Relaxed structures: KMo2AgC2

In KMo2AgC2, one Ag atom in 4 was replaced by Cu, In or Pt. All runs used one cell of 24 atoms, in which the atoms and the lattice relaxed.

KMo2AgC2 (P-6m2), relaxed in PBE (VASP):
{"group": "P-6m2", "cell": {"a": 3.159, "c": 10.994}, "sites": [["Ag", "1d", "1/3", "2/3", 0.5], ["C", "2i", "2/3", "1/3", 0.2069], ["K", "1c", "1/3", "2/3", 0], ["Mo", "2g", 0, 0, 0.2844]]}

Cu substituting for Ag in KMo2AgC2 (P-6m2), 1 in 4, relaxed in PBE (VASP):
{"group": "P-6m2", "cell": {"a": 6.313, "c": 10.869}, "sites": [["Ag", "3k", 0.0039, 0.5019, 0.5], ["C", "2i", "2/3", "1/3", 0.2139], ["C", "6n", 0.1664, 0.3327, 0.2076], ["Cu", "1b", 0, 0, 0.5], ["K", "1a", 0, 0, 0], ["K", "3j", 0.5017, 0.0034, 0], ["Mo", "2h", "1/3", "2/3", 0.2844], ["Mo", "6n", 0.3287, 0.1643, 0.2891]]}

In substituting for Ag in KMo2AgC2 (P-6m2), 1 in 4, relaxed in PBE (VASP):
{"group": "P-6m2", "cell": {"a": 6.323, "c": 11.061}, "sites": [["Ag", "3k", 0.5016, 0.0032, 0.5], ["C", "2i", "2/3", "1/3", 0.2021], ["C", "6n", 0.1666, 0.3333, 0.2064], ["In", "1b", 0, 0, 0.5], ["K", "1a", 0, 0, 0], ["K", "3j", 0.0018, 0.5009, 0], ["Mo", "2h", "1/3", "2/3", 0.284], ["Mo", "6n", 0.3369, 0.1684, 0.2822]]}

Pt substituting for Ag in KMo2AgC2 (P-6m2), 1 in 4, relaxed in PBE (VASP):
{"group": "P-6m2", "cell": {"a": 6.311, "c": 10.883}, "sites": [["Ag", "3k", 0.0072, 0.5036, 0.5], ["C", "2i", "2/3", "1/3", 0.221], ["C", "6n", 0.1677, 0.3354, 0.2051], ["K", "1a", 0, 0, 0], ["K", "3j", 0.5039, 0.0077, 0], ["Mo", "2h", "1/3", "2/3", 0.2804], ["Mo", "6n", 0.3194, 0.1597, 0.2903], ["Pt", "1b", 0, 0, 0.5]]}
